Relaxed structures from a DFT study of these cases:
- bis(ethylbenzene)molybdenum adsorbed on a full inhibitor layer of acetylacetone (enol) (bound by Hacac → C5H7O2* + ½ H2; 3.3 per nm²) on bare Mo(110)
- the reaction [C5H7O2]* + Mo(PhEt)2 → [C5H7O2]Mo(PhEt)* + PhEt (Mo(PhEt)2 = bis(ethylbenzene)molybdenum) at a full inhibitor layer of acetylacetone (enol) (bound by Hacac → C5H7O2* + ½ H2; 3.3 per nm²) on bare Mo(110)
- the reaction Mo(PhEt)2 → C16H19Mo* + H* (by C-H scission; Mo(PhEt)2 = bis(ethylbenzene)molybdenum) at a full inhibitor layer of acetylacetone (enol) (bound by Hacac → C5H7O2* + ½ H2; 3.3 per nm²) on bare Mo(110)
- the reaction Mo(PhEt)2 → Mo(PhEt)* + PhEt* (Mo(PhEt)2 = bis(ethylbenzene)molybdenum) at a full inhibitor layer of acetylacetone (enol) (bound by Hacac → C5H7O2* + ½ H2; 3.3 per nm²) on bare Mo(110)
- bis(ethylbenzene)molybdenum adsorbed on a full inhibitor layer of acetylacetone (enol) (bound by Hacac → C5H7O2* + ½ H2; 3.3 per nm²), less one molecule per cell, on bare Mo(110)
- the reaction Mo(PhEt)2 → C16H19Mo* + H* (by C-H scission; Mo(PhEt)2 = bis(ethylbenzene)molybdenum) at a full inhibitor layer of acetylacetone (enol) (bound by Hacac → C5H7O2* + ½ H2; 3.3 per nm²), less one molecule per cell, on bare Mo(110)
- the reaction [C5H7O2]* + Mo(PhEt)2 → [C5H7O2]Mo(PhEt)* + PhEt (Mo(PhEt)2 = bis(ethylbenzene)molybdenum) at a full inhibitor layer of acetylacetone (enol) (bound by Hacac → C5H7O2* + ½ H2; 3.3 per nm²), less one molecule per cell, on bare Mo(110)
- the reaction Mo(PhEt)2 → Mo(PhEt)* + PhEt* (Mo(PhEt)2 = bis(ethylbenzene)molybdenum) at a full inhibitor layer of acetylacetone (enol) (bound by Hacac → C5H7O2* + ½ H2; 3.3 per nm²), less one molecule per cell, on bare Mo(110)

They can include metastable forms and reference structures, such as a clean host or a free molecule. Learned potentials proposed many of the starting structures, and made any amorphous part.

A slab (C20H28Mo88O8), relaxed in r2SCAN+rVV10 with the first 44 atoms held:
144
Lattice="12.9631 0 0 -6.1003 11.8623 0 0 0 25" pbc="T T F"
Mo 6.482 0 6
Mo 9.15 0.539 6
Mo 11.819 1.078 6
Mo 1.525 1.618 6
Mo 4.194 2.157 6
Mo 6.863 2.696 6
Mo 9.532 3.235 6
Mo -0.762 3.774 6
Mo 1.906 4.314 6
Mo 4.575 4.853 6
Mo 7.244 5.392 6
Mo -3.05 5.931 6
Mo -0.381 6.47 6
Mo 2.288 7.01 6
Mo 4.957 7.549 6
Mo 7.625 8.088 6
Mo -2.669 8.627 6
Mo 0 9.166 6
Mo 2.669 9.706 6
Mo 5.338 10.245 6
Mo -4.957 10.784 6
Mo -2.288 11.323 6
Mo 0 0 8.223
Mo 2.669 0.539 8.223
Mo 5.338 1.078 8.223
Mo 8.007 1.618 8.223
Mo 10.676 2.157 8.223
Mo 0.381 2.696 8.223
Mo 3.05 3.235 8.223
Mo 5.719 3.774 8.223
Mo 8.388 4.314 8.223
Mo -1.906 4.853 8.223
Mo 0.763 5.392 8.223
Mo 3.431 5.931 8.223
Mo 6.1 6.47 8.223
Mo 8.769 7.01 8.223
Mo -1.525 7.549 8.223
Mo 1.144 8.088 8.223
Mo 3.813 8.627 8.223
Mo 6.482 9.166 8.223
Mo -3.813 9.706 8.223
Mo -1.144 10.245 8.223
Mo 1.525 10.784 8.223
Mo 4.194 11.323 8.223
Mo 9.156 0.517 10.423
Mo 11.817 1.07 10.439
Mo 6.863 2.675 10.431
Mo -0.75 3.768 10.442
Mo 1.894 4.338 10.385
Mo 7.628 8.067 10.421
Mo -2.693 8.634 10.391
Mo -2.268 11.323 10.449
Mo 1.556 1.609 10.46
Mo 4.215 2.157 10.502
Mo 9.525 3.266 10.451
Mo 4.584 4.856 10.508
Mo 7.26 5.387 10.451
Mo -3.038 5.943 10.49
Mo -0.388 6.486 10.499
Mo 2.271 7.008 10.459
Mo 4.968 7.544 10.46
Mo -0.008 9.166 10.476
Mo 2.673 9.701 10.488
Mo 5.36 10.252 10.452
Mo -4.959 10.805 10.499
Mo 0.403 11.857 10.461
Mo 3.739 8.588 12.543
Mo 0.012 0.072 12.615
Mo 10.693 2.117 12.574
Mo 0.402 2.791 12.578
Mo 2.904 3.266 12.648
Mo 8.359 4.304 12.608
Mo 3.464 5.892 12.637
Mo 8.822 6.947 12.645
Mo 6.52 9.081 12.645
Mo -3.808 9.743 12.586
Mo -1.129 10.328 12.601
Mo 1.473 10.757 12.631
Mo 2.607 0.568 12.74
Mo 5.266 1.09 12.656
Mo 8.059 1.613 12.651
Mo 5.894 3.767 12.73
Mo 0.748 5.453 12.668
Mo 6.13 6.501 12.698
Mo -1.604 7.721 12.653
Mo 1.147 8.121 12.698
Mo 4.193 11.316 12.666
Mo -1.695 4.84 12.775
O 9.689 5.451 14.086
O 5.793 10.872 14.057
O 2.649 11.858 14.13
O -1.391 3.134 14.196
O 5.16 2.475 14.265
O 4.792 6.495 14.269
O 0.842 6.627 14.322
O 1.412 0.215 14.394
C 3.775 4.391 14.476
C 5.107 5.122 14.519
C 9.313 2.307 14.63
C 3.862 2.925 14.618
C -0.414 5.986 14.619
C -2.912 6.711 14.648
C 7.794 9.69 14.604
C -4.188 10.79 14.601
C 8.354 1.208 14.74
C 10.759 2.083 14.694
C -1.479 7.021 14.707
C 6.337 9.747 14.682
H 8.923 3.247 15.04
H 3.034 4.843 15.149
H 8.157 8.833 15.15
H -1.256 7.809 15.436
H -2.276 11.329 15.458
H 6.604 0.351 15.608
H -0.537 1.06 15.573
H 4.491 9.138 15.566
H 0.5 4.34 15.708
H 8.167 6.951 15.705
H -2.763 9.676 15.744
C -3.137 10.698 15.684
C 11.388 1.307 15.801
C 5.856 4.983 15.827
H 6.791 5.541 15.802
C 5.55 9.218 15.834
C 7.409 1.038 15.879
H 3.349 1.255 15.879
C 3.335 2.338 15.894
C -0.236 5.133 15.86
C 9.241 6.957 15.898
H 10.837 0.383 15.979
H 6.088 3.938 16.022
H 6.965 1.996 16.145
H 2.303 2.654 16.052
H -1.18 4.667 16.144
H 5.896 8.22 16.104
H -3.45 7.894 16.38
H 5.236 5.367 16.648
H 9.461 6.148 16.605
H 11.363 1.903 16.722
H 3.942 2.684 16.741
H 0.1 5.778 16.68
H 5.638 9.875 16.709
H -3.549 10.983 16.662
H 7.935 0.64 16.756

A slab (C36H48Mo89O8), relaxed in r2SCAN+rVV10 with the first 44 atoms held:
181
Lattice="12.9631 0 0 -6.1003 11.8623 0 0 0 30" pbc="T T F"
Mo 6.482 0 6
Mo 9.15 0.539 6
Mo 11.819 1.078 6
Mo 1.525 1.618 6
Mo 4.194 2.157 6
Mo 6.863 2.696 6
Mo 9.532 3.235 6
Mo -0.762 3.774 6
Mo 1.906 4.314 6
Mo 4.575 4.853 6
Mo 7.244 5.392 6
Mo -3.05 5.931 6
Mo -0.381 6.47 6
Mo 2.288 7.01 6
Mo 4.957 7.549 6
Mo 7.625 8.088 6
Mo -2.669 8.627 6
Mo 0 9.166 6
Mo 2.669 9.706 6
Mo 5.338 10.245 6
Mo -4.957 10.784 6
Mo -2.288 11.323 6
Mo 0 0 8.223
Mo 2.669 0.539 8.223
Mo 5.338 1.078 8.223
Mo 8.007 1.618 8.223
Mo 10.676 2.157 8.223
Mo 0.381 2.696 8.223
Mo 3.05 3.235 8.223
Mo 5.719 3.774 8.223
Mo 8.388 4.314 8.223
Mo -1.906 4.853 8.223
Mo 0.763 5.392 8.223
Mo 3.431 5.931 8.223
Mo 6.1 6.47 8.223
Mo 8.769 7.01 8.223
Mo -1.525 7.549 8.223
Mo 1.144 8.088 8.223
Mo 3.813 8.627 8.223
Mo 6.482 9.166 8.223
Mo -3.813 9.706 8.223
Mo -1.144 10.245 8.223
Mo 1.525 10.784 8.223
Mo 4.194 11.323 8.223
Mo 6.502 0.002 10.442
Mo 9.16 0.514 10.419
Mo 11.829 1.072 10.434
Mo 6.861 2.654 10.397
Mo 9.533 3.266 10.438
Mo 1.899 4.351 10.42
Mo 7.628 8.068 10.401
Mo -2.69 8.609 10.406
Mo -0.023 9.192 10.404
Mo -2.281 11.32 10.444
Mo 1.557 1.62 10.465
Mo 4.212 2.158 10.487
Mo -0.741 3.788 10.497
Mo 4.584 4.844 10.514
Mo 7.239 5.379 10.459
Mo -3.04 5.935 10.486
Mo -0.402 6.469 10.492
Mo 2.276 7.012 10.459
Mo 4.957 7.536 10.509
Mo 2.688 9.709 10.473
Mo 5.355 10.238 10.469
Mo -4.964 10.794 10.502
Mo -1.136 10.321 12.547
Mo 0.041 0.075 12.622
Mo 5.26 1.071 12.619
Mo 8.07 1.633 12.63
Mo 10.691 2.077 12.556
Mo 0.388 2.787 12.604
Mo 8.305 4.257 12.566
Mo -1.494 7.642 12.578
Mo 1.057 8.188 12.578
Mo -3.822 9.703 12.554
Mo 1.486 10.818 12.577
Mo 4.213 11.31 12.649
Mo 2.619 0.588 12.732
Mo 2.907 3.262 12.657
Mo 5.857 3.699 12.746
Mo 6.146 6.551 12.663
Mo 8.786 6.949 12.67
Mo 3.678 8.603 12.654
Mo 6.474 9.072 12.73
Mo 0.848 5.508 12.771
Mo 3.428 5.891 12.766
Mo -1.853 4.869 12.932
O -1.364 3.062 14.143
O 9.314 5.29 14.133
O 5.869 10.859 14.066
O 2.699 11.778 14.143
O 5.214 2.297 14.293
O 5.02 6.199 14.292
O 1.495 0.175 14.412
C 3.84 4.188 14.549
C 7.913 9.652 14.512
C 9.344 2.228 14.635
C 3.902 2.718 14.616
C 5.21 4.819 14.567
C -1.812 6.619 14.559
H -1.312 7.652 14.594
C -4.073 10.757 14.563
C 8.392 1.133 14.726
C 10.789 1.994 14.662
C -3.296 6.594 14.679
Mo 1.709 7.124 14.803
H 3.724 9.51 14.799
C 6.46 9.781 14.769
O 0.331 5.541 14.854
H 1.289 10.165 15.018
H 8.957 3.155 15.063
C -1.021 5.553 15.069
H 8.267 8.795 15.066
H 3.125 4.622 15.262
C 3.033 8.892 15.384
H -2.118 11.172 15.427
C 1.663 9.267 15.491
H 6.58 0.381 15.601
H -0.488 1.043 15.595
C -3.021 10.595 15.641
H -2.721 9.547 15.676
C 11.416 1.238 15.782
H 7.01 4.99 15.76
H 10.904 0.286 15.92
H 3.43 1.032 15.877
C 7.459 0.968 15.879
C 3.349 2.109 15.871
C 5.976 4.658 15.864
H 7.926 6.957 15.912
H 4.514 7.416 15.925
H 2.292 2.362 15.971
C 9.007 6.833 16.013
H 10.525 4.293 16.108
C 3.498 7.745 16.067
H 7.117 1.942 16.223
H 5.978 3.617 16.179
C -1.445 4.716 16.241
C 6.067 9.671 16.213
H -0.732 3.906 16.383
C 0.804 8.555 16.377
H 5.003 9.808 16.382
H -3.549 7.734 16.477
H -0.226 8.874 16.487
H 6.358 8.697 16.608
H -3.408 10.884 16.629
H 7.976 0.467 16.709
H 11.313 1.808 16.714
H 3.892 2.501 16.74
H 5.496 5.259 16.651
H 9.189 6.001 16.702
H 6.601 10.439 16.787
C 2.632 7.054 16.951
H -1.464 5.326 17.146
C 1.303 7.486 17.151
H 2.991 6.182 17.485
H 1.82 3.576 17.861
H -0.602 7.056 17.996
H 0.546 5.72 18.067
C 0.447 6.803 18.173
H -0.169 2.435 18.376
H 4.074 4.342 18.514
C 2.111 3.563 18.906
C 3.379 4.001 19.275
H -1.091 4.564 19.366
C -0.156 2.607 19.456
H 10.723 3.228 19.518
C 0.85 7.205 19.593
H 0.752 8.282 19.737
C -1.261 3.593 19.835
H 1.888 6.931 19.789
H -0.358 1.641 19.928
C 1.213 3.084 19.857
H 0.223 6.699 20.329
C 3.762 3.983 20.609
H -1.289 3.749 20.915
H 4.75 4.32 20.897
C 1.612 3.067 21.195
C 2.872 3.515 21.57
H 0.928 2.69 21.948
H 3.165 3.488 22.613

A slab (C36H48Mo89O8), relaxed in r2SCAN+rVV10 with the first 44 atoms held:
181
Lattice="12.9631 0 0 -6.1003 11.8623 0 0 0 30" pbc="T T F"
Mo 6.482 0 6
Mo 9.15 0.539 6
Mo 11.819 1.078 6
Mo 1.525 1.618 6
Mo 4.194 2.157 6
Mo 6.863 2.696 6
Mo 9.532 3.235 6
Mo -0.762 3.774 6
Mo 1.906 4.314 6
Mo 4.575 4.853 6
Mo 7.244 5.392 6
Mo -3.05 5.931 6
Mo -0.381 6.47 6
Mo 2.288 7.01 6
Mo 4.957 7.549 6
Mo 7.625 8.088 6
Mo -2.669 8.627 6
Mo 0 9.166 6
Mo 2.669 9.706 6
Mo 5.338 10.245 6
Mo -4.957 10.784 6
Mo -2.288 11.323 6
Mo 0 0 8.223
Mo 2.669 0.539 8.223
Mo 5.338 1.078 8.223
Mo 8.007 1.618 8.223
Mo 10.676 2.157 8.223
Mo 0.381 2.696 8.223
Mo 3.05 3.235 8.223
Mo 5.719 3.774 8.223
Mo 8.388 4.314 8.223
Mo -1.906 4.853 8.223
Mo 0.763 5.392 8.223
Mo 3.431 5.931 8.223
Mo 6.1 6.47 8.223
Mo 8.769 7.01 8.223
Mo -1.525 7.549 8.223
Mo 1.144 8.088 8.223
Mo 3.813 8.627 8.223
Mo 6.482 9.166 8.223
Mo -3.813 9.706 8.223
Mo -1.144 10.245 8.223
Mo 1.525 10.784 8.223
Mo 4.194 11.323 8.223
Mo 9.158 0.523 10.422
Mo 11.818 1.071 10.433
Mo 6.861 2.674 10.428
Mo 9.524 3.268 10.443
Mo -0.749 3.77 10.44
Mo 1.89 4.337 10.385
Mo 7.631 8.076 10.412
Mo -2.691 8.629 10.387
Mo -2.27 11.319 10.444
Mo 1.559 1.609 10.457
Mo 4.215 2.161 10.499
Mo 4.583 4.86 10.516
Mo 7.254 5.384 10.46
Mo -3.036 5.948 10.485
Mo -0.387 6.492 10.508
Mo 2.271 7.02 10.491
Mo 4.98 7.547 10.464
Mo -0.021 9.159 10.47
Mo 2.671 9.703 10.48
Mo 5.353 10.248 10.459
Mo -4.965 10.799 10.494
Mo 0.404 11.859 10.457
Mo 0.01 0.074 12.612
Mo 8.072 1.653 12.64
Mo 10.7 2.12 12.569
Mo 0.403 2.784 12.571
Mo 2.917 3.254 12.637
Mo 8.365 4.301 12.604
Mo 3.498 5.848 12.632
Mo 8.821 6.939 12.636
Mo 3.697 8.66 12.583
Mo -3.808 9.743 12.561
Mo -1.144 10.287 12.586
Mo 1.496 10.812 12.607
Mo 2.598 0.568 12.733
Mo 5.272 1.11 12.658
Mo 0.766 5.435 12.684
Mo 6.144 6.545 12.679
Mo -1.578 7.713 12.664
Mo 6.488 9.077 12.683
Mo 4.198 11.349 12.671
Mo 5.883 3.746 12.758
Mo -1.691 4.834 12.779
Mo 1.183 8.095 12.786
H -0.133 11.39 13.747
O 9.663 5.443 14.071
O 5.821 10.868 14.067
O -1.366 3.116 14.185
O 2.676 11.855 14.168
O 5.175 2.433 14.313
O 4.856 6.399 14.262
O 1.425 0.234 14.399
O 0.777 6.504 14.381
C 3.776 4.333 14.489
C 5.126 5.02 14.531
C 7.863 9.696 14.525
C 9.333 2.318 14.62
C 3.864 2.866 14.624
C -0.514 5.913 14.629
C -2.963 6.713 14.64
C 2.597 8.442 14.628
C -4.142 10.821 14.567
C 8.371 1.224 14.733
C 10.776 2.074 14.687
C -1.526 7.002 14.717
H 3.566 9.012 14.654
C 6.404 9.76 14.713
H 8.954 3.259 15.034
H 2.858 7.444 14.987
H 8.238 8.848 15.077
H 3.035 4.787 15.164
H -1.295 7.755 15.482
H -2.23 11.333 15.46
H -0.531 1.047 15.583
H 0.691 8.687 15.604
H 1.628 10.172 15.554
H 6.607 0.43 15.653
H 8.108 6.953 15.694
C 1.702 9.093 15.694
H -2.727 9.67 15.663
C -3.095 10.697 15.651
C 11.393 1.299 15.802
H 0.329 4.257 15.769
H 6.831 5.373 15.814
C 7.43 1.109 15.883
H 3.391 1.216 15.936
C 3.313 2.296 15.899
C 5.85 4.899 15.856
C -0.403 5.06 15.881
C 9.182 6.945 15.889
H 10.838 0.376 15.979
H 2.259 2.557 16.005
C 5.821 9.392 16.039
H 4.738 9.503 16.046
H 7.007 2.086 16.111
H 5.987 3.853 16.125
H -1.366 4.609 16.125
H 6.047 8.352 16.278
H -3.503 7.874 16.386
H 5.255 5.391 16.639
H 9.392 6.124 16.588
H -3.513 10.936 16.639
H 11.362 1.9 16.721
H -0.102 5.708 16.713
H 7.952 0.744 16.777
H 3.865 2.714 16.751
H 6.229 10.031 16.833
H 1.847 6.669 16.908
C 2.219 8.792 17.08
H -1.368 9.423 17.419
C 2.231 7.452 17.551
H 2.719 10.839 17.577
H -0.614 11.714 17.67
C 2.725 9.813 17.927
H -1.36 7.069 18.257
C -1.027 9.208 18.425
C 2.727 7.14 18.841
C -0.659 11.698 18.763
H 4.092 1.536 18.889
C -1.018 7.872 18.9
H -2.825 11.833 18.863
H 6.306 0.4 19.124
Mo 1.092 8.708 19.069
C 4.15 0.505 19.239
H 2.713 6.115 19.192
C 3.227 9.508 19.217
C -0.567 10.277 19.241
C 3.228 8.169 19.676
H 3.597 10.301 19.855
C -0.535 7.587 20.2
H 4.094 0.508 20.329
C -0.087 9.978 20.543
H -0.504 6.565 20.556
H 3.593 7.935 20.669
C -0.061 8.642 21.021
H 0.285 10.782 21.169
H 0.324 8.428 22.01

A slab (C36H48Mo89O8), relaxed in r2SCAN+rVV10 with the first 44 atoms held:
181
Lattice="12.9631 0 0 -6.1003 11.8623 0 0 0 30" pbc="T T F"
Mo 6.482 0 6
Mo 9.15 0.539 6
Mo 11.819 1.078 6
Mo 1.525 1.618 6
Mo 4.194 2.157 6
Mo 6.863 2.696 6
Mo 9.532 3.235 6
Mo -0.762 3.774 6
Mo 1.906 4.314 6
Mo 4.575 4.853 6
Mo 7.244 5.392 6
Mo -3.05 5.931 6
Mo -0.381 6.47 6
Mo 2.288 7.01 6
Mo 4.957 7.549 6
Mo 7.625 8.088 6
Mo -2.669 8.627 6
Mo 0 9.166 6
Mo 2.669 9.706 6
Mo 5.338 10.245 6
Mo -4.957 10.784 6
Mo -2.288 11.323 6
Mo 0 0 8.223
Mo 2.669 0.539 8.223
Mo 5.338 1.078 8.223
Mo 8.007 1.618 8.223
Mo 10.676 2.157 8.223
Mo 0.381 2.696 8.223
Mo 3.05 3.235 8.223
Mo 5.719 3.774 8.223
Mo 8.388 4.314 8.223
Mo -1.906 4.853 8.223
Mo 0.763 5.392 8.223
Mo 3.431 5.931 8.223
Mo 6.1 6.47 8.223
Mo 8.769 7.01 8.223
Mo -1.525 7.549 8.223
Mo 1.144 8.088 8.223
Mo 3.813 8.627 8.223
Mo 6.482 9.166 8.223
Mo -3.813 9.706 8.223
Mo -1.144 10.245 8.223
Mo 1.525 10.784 8.223
Mo 4.194 11.323 8.223
Mo 9.161 0.523 10.429
Mo 11.822 1.072 10.45
Mo 6.861 2.651 10.413
Mo 1.897 4.338 10.411
Mo 2.29 7.011 10.414
Mo 7.624 8.059 10.427
Mo -2.696 8.61 10.427
Mo -0.025 9.198 10.416
Mo 5.357 10.252 10.45
Mo 6.499 0 10.46
Mo 1.542 1.615 10.461
Mo 4.214 2.152 10.491
Mo 9.529 3.268 10.452
Mo -0.761 3.774 10.469
Mo 4.603 4.841 10.488
Mo 7.252 5.387 10.456
Mo -3.038 5.935 10.492
Mo -0.403 6.49 10.453
Mo 4.973 7.536 10.477
Mo 2.687 9.721 10.475
Mo -4.965 10.794 10.512
Mo -2.295 11.316 10.465
Mo 0.052 0.06 12.645
Mo 5.263 1.075 12.629
Mo 8.075 1.621 12.648
Mo 10.697 2.115 12.583
Mo 0.373 2.8 12.631
Mo 8.294 4.271 12.566
Mo 0.792 5.451 12.597
Mo -1.461 7.605 12.585
Mo 1.159 8.126 12.616
Mo 3.72 8.626 12.596
Mo -3.81 9.672 12.617
Mo -1.108 10.28 12.575
Mo 1.497 10.805 12.618
Mo 2.626 0.593 12.707
Mo 2.876 3.214 12.665
Mo 5.856 3.753 12.714
Mo 3.412 5.904 12.672
Mo 6.092 6.504 12.72
Mo 8.8 6.967 12.704
Mo 6.466 9.08 12.658
Mo 4.199 11.304 12.683
Mo -1.82 4.913 12.863
O 9.378 5.287 14.089
O 5.814 10.832 14.06
O -1.382 3.135 14.203
O 2.682 11.801 14.184
O 5.238 2.391 14.256
O 4.782 6.373 14.346
O 1.499 0.053 14.37
C 3.794 4.236 14.532
C 5.102 4.987 14.549
Mo 1.938 6.864 14.494
C 3.927 2.779 14.614
H -1.332 7.681 14.584
C -4.168 10.606 14.637
C 10.793 2.043 14.694
C 9.345 2.254 14.664
C -3.241 6.554 14.711
C -1.747 6.619 14.692
C 7.757 9.591 14.717
C 6.319 9.701 14.714
C 8.39 1.165 14.756
H 8.954 3.189 15.07
H 3.072 4.616 15.272
H 8.071 8.708 15.251
H -2.196 11.047 15.414
H 4.415 9.084 15.471
H 6.607 0.361 15.625
H -0.471 1.052 15.564
C -0.876 5.931 15.579
H 6.892 5.218 15.746
O 0.374 6.235 15.661
C -3.098 10.498 15.698
H 3.542 1.038 15.814
C 11.444 1.265 15.79
C 5.884 4.819 15.835
C 5.459 9.149 15.799
H -2.806 9.453 15.811
H 10.92 0.32 15.938
C 7.411 1.056 15.875
C 3.408 2.113 15.854
H 7.929 6.86 15.892
H 2.349 10.123 15.902
H 2.343 2.315 15.968
C 9.004 6.74 16.024
H 6.971 2.032 16.072
H 5.962 3.765 16.093
H 5.777 8.139 16.061
H 0.121 9.127 16.055
H 10.663 4.456 16.264
H -0.592 4.059 16.528
C -1.328 4.865 16.526
H -3.578 7.628 16.531
H 5.36 5.335 16.649
H 11.389 1.832 16.729
H 3.936 2.503 16.734
H 9.161 5.889 16.698
H 5.504 9.779 16.697
H -3.455 10.87 16.669
H 7.907 0.704 16.787
C 1.965 9.839 16.875
C 0.697 9.279 16.966
H -1.394 7.781 17.311
H 2.522 7.26 17.423
H -1.376 5.282 17.538
H 1.321 5.118 17.583
C 2.948 6.442 17.998
C 2.716 10.05 18.027
H 3.7 10.501 17.963
H 1.533 2.638 18.088
C 2.264 5.238 18.106
C 0.163 8.899 18.2
C -1.218 8.3 18.258
H -1.957 9.11 18.287
H 4.689 7.559 18.577
C 4.161 6.617 18.657
C 2.77 4.19 18.875
C 1.971 2.928 19.048
H -2.439 6.858 19.312
C 0.934 9.103 19.344
C 2.197 9.678 19.26
H 2.632 2.111 19.352
C 4.683 5.575 19.414
C -1.469 7.347 19.42
C 3.992 4.372 19.521
H -0.696 6.575 19.466
H 0.165 3.891 19.766
H 5.632 5.697 19.924
C 0.85 3.099 20.075
H 4.406 3.564 20.116
H 0.275 2.177 20.189
H 2.779 9.826 20.163
H 0.554 8.803 20.313
H -1.473 7.866 20.38
H 1.255 3.374 21.051

A slab (C20H28Mo88O8), relaxed in r2SCAN+rVV10 with the first 44 atoms held:
144
Lattice="12.9631 0 0 -6.1003 11.8623 0 0 0 25" pbc="T T F"
Mo 6.482 0 6
Mo 9.15 0.539 6
Mo 11.819 1.078 6
Mo 1.525 1.618 6
Mo 4.194 2.157 6
Mo 6.863 2.696 6
Mo 9.532 3.235 6
Mo -0.762 3.774 6
Mo 1.906 4.314 6
Mo 4.575 4.853 6
Mo 7.244 5.392 6
Mo -3.05 5.931 6
Mo -0.381 6.47 6
Mo 2.288 7.01 6
Mo 4.957 7.549 6
Mo 7.625 8.088 6
Mo -2.669 8.627 6
Mo 0 9.166 6
Mo 2.669 9.706 6
Mo 5.338 10.245 6
Mo -4.957 10.784 6
Mo -2.288 11.323 6
Mo 0 0 8.223
Mo 2.669 0.539 8.223
Mo 5.338 1.078 8.223
Mo 8.007 1.618 8.223
Mo 10.676 2.157 8.223
Mo 0.381 2.696 8.223
Mo 3.05 3.235 8.223
Mo 5.719 3.774 8.223
Mo 8.388 4.314 8.223
Mo -1.906 4.853 8.223
Mo 0.763 5.392 8.223
Mo 3.431 5.931 8.223
Mo 6.1 6.47 8.223
Mo 8.769 7.01 8.223
Mo -1.525 7.549 8.223
Mo 1.144 8.088 8.223
Mo 3.813 8.627 8.223
Mo 6.482 9.166 8.223
Mo -3.813 9.706 8.223
Mo -1.144 10.245 8.223
Mo 1.525 10.784 8.223
Mo 4.194 11.323 8.223
Mo 9.155 0.516 10.422
Mo 11.816 1.071 10.436
Mo 6.864 2.673 10.428
Mo -0.751 3.767 10.441
Mo 1.894 4.338 10.386
Mo 7.631 8.071 10.417
Mo -2.692 8.636 10.389
Mo 1.554 1.608 10.458
Mo 4.218 2.158 10.5
Mo 9.523 3.267 10.451
Mo 4.583 4.857 10.51
Mo 7.256 5.387 10.454
Mo -3.039 5.942 10.487
Mo -0.389 6.484 10.497
Mo 2.269 7.007 10.461
Mo 4.967 7.544 10.461
Mo -0.007 9.166 10.473
Mo 2.673 9.702 10.487
Mo 5.36 10.252 10.453
Mo -4.961 10.806 10.501
Mo -2.271 11.322 10.452
Mo 0.402 11.856 10.461
Mo 3.736 8.592 12.543
Mo 0.017 0.073 12.619
Mo 10.693 2.113 12.571
Mo 0.398 2.791 12.579
Mo 2.901 3.259 12.644
Mo 8.361 4.301 12.61
Mo 3.469 5.888 12.646
Mo 8.824 6.95 12.646
Mo -1.598 7.714 12.645
Mo 6.513 9.077 12.649
Mo -3.801 9.738 12.591
Mo -1.13 10.324 12.607
Mo 1.472 10.755 12.63
Mo 2.612 0.579 12.729
Mo 5.268 1.086 12.656
Mo 8.059 1.611 12.654
Mo 5.897 3.76 12.738
Mo 0.753 5.454 12.671
Mo 6.131 6.522 12.684
Mo 1.147 8.12 12.698
Mo 4.195 11.316 12.667
Mo -1.696 4.841 12.771
O 9.69 5.446 14.083
O 5.792 10.867 14.055
O 2.653 11.853 14.131
O -1.385 3.13 14.189
O 5.169 2.451 14.273
O 4.818 6.449 14.269
O 0.838 6.627 14.325
O 1.423 0.187 14.382
C 3.775 4.358 14.48
C 5.115 5.071 14.521
C 9.319 2.302 14.631
C 3.866 2.89 14.615
C -0.419 5.986 14.619
C -2.916 6.706 14.649
C 7.781 9.677 14.632
C -4.187 10.757 14.602
C 8.361 1.203 14.742
C 10.766 2.077 14.69
C -1.484 7.021 14.705
C 6.33 9.744 14.688
H 8.931 3.242 15.043
H 3.038 4.808 15.159
H 8.133 8.814 15.176
H -1.263 7.808 15.434
H -2.269 11.291 15.446
H 4.464 9.13 15.522
H 6.61 0.351 15.615
H -0.526 1.056 15.567
H 0.495 4.339 15.709
H 8.164 6.926 15.713
C -3.135 10.67 15.685
C 11.399 1.304 15.797
C 5.86 4.934 15.831
H 6.811 5.465 15.798
C 5.518 9.201 15.815
H -2.769 9.647 15.759
C 7.42 1.032 15.885
H 3.379 1.215 15.878
C 3.332 2.297 15.886
C -0.242 5.131 15.859
C 9.238 6.94 15.902
H 10.848 0.381 15.98
H 2.289 2.583 16.026
H 6.063 3.887 16.049
H -1.186 4.664 16.14
H 5.853 8.197 16.076
H 6.984 1.991 16.16
H -3.458 7.876 16.388
H 5.25 5.351 16.645
H 9.467 6.129 16.605
H 11.376 1.903 16.716
H 3.915 2.666 16.74
H 0.091 5.776 16.681
H 5.59 9.843 16.702
H -3.542 10.973 16.659
H 7.949 0.626 16.757
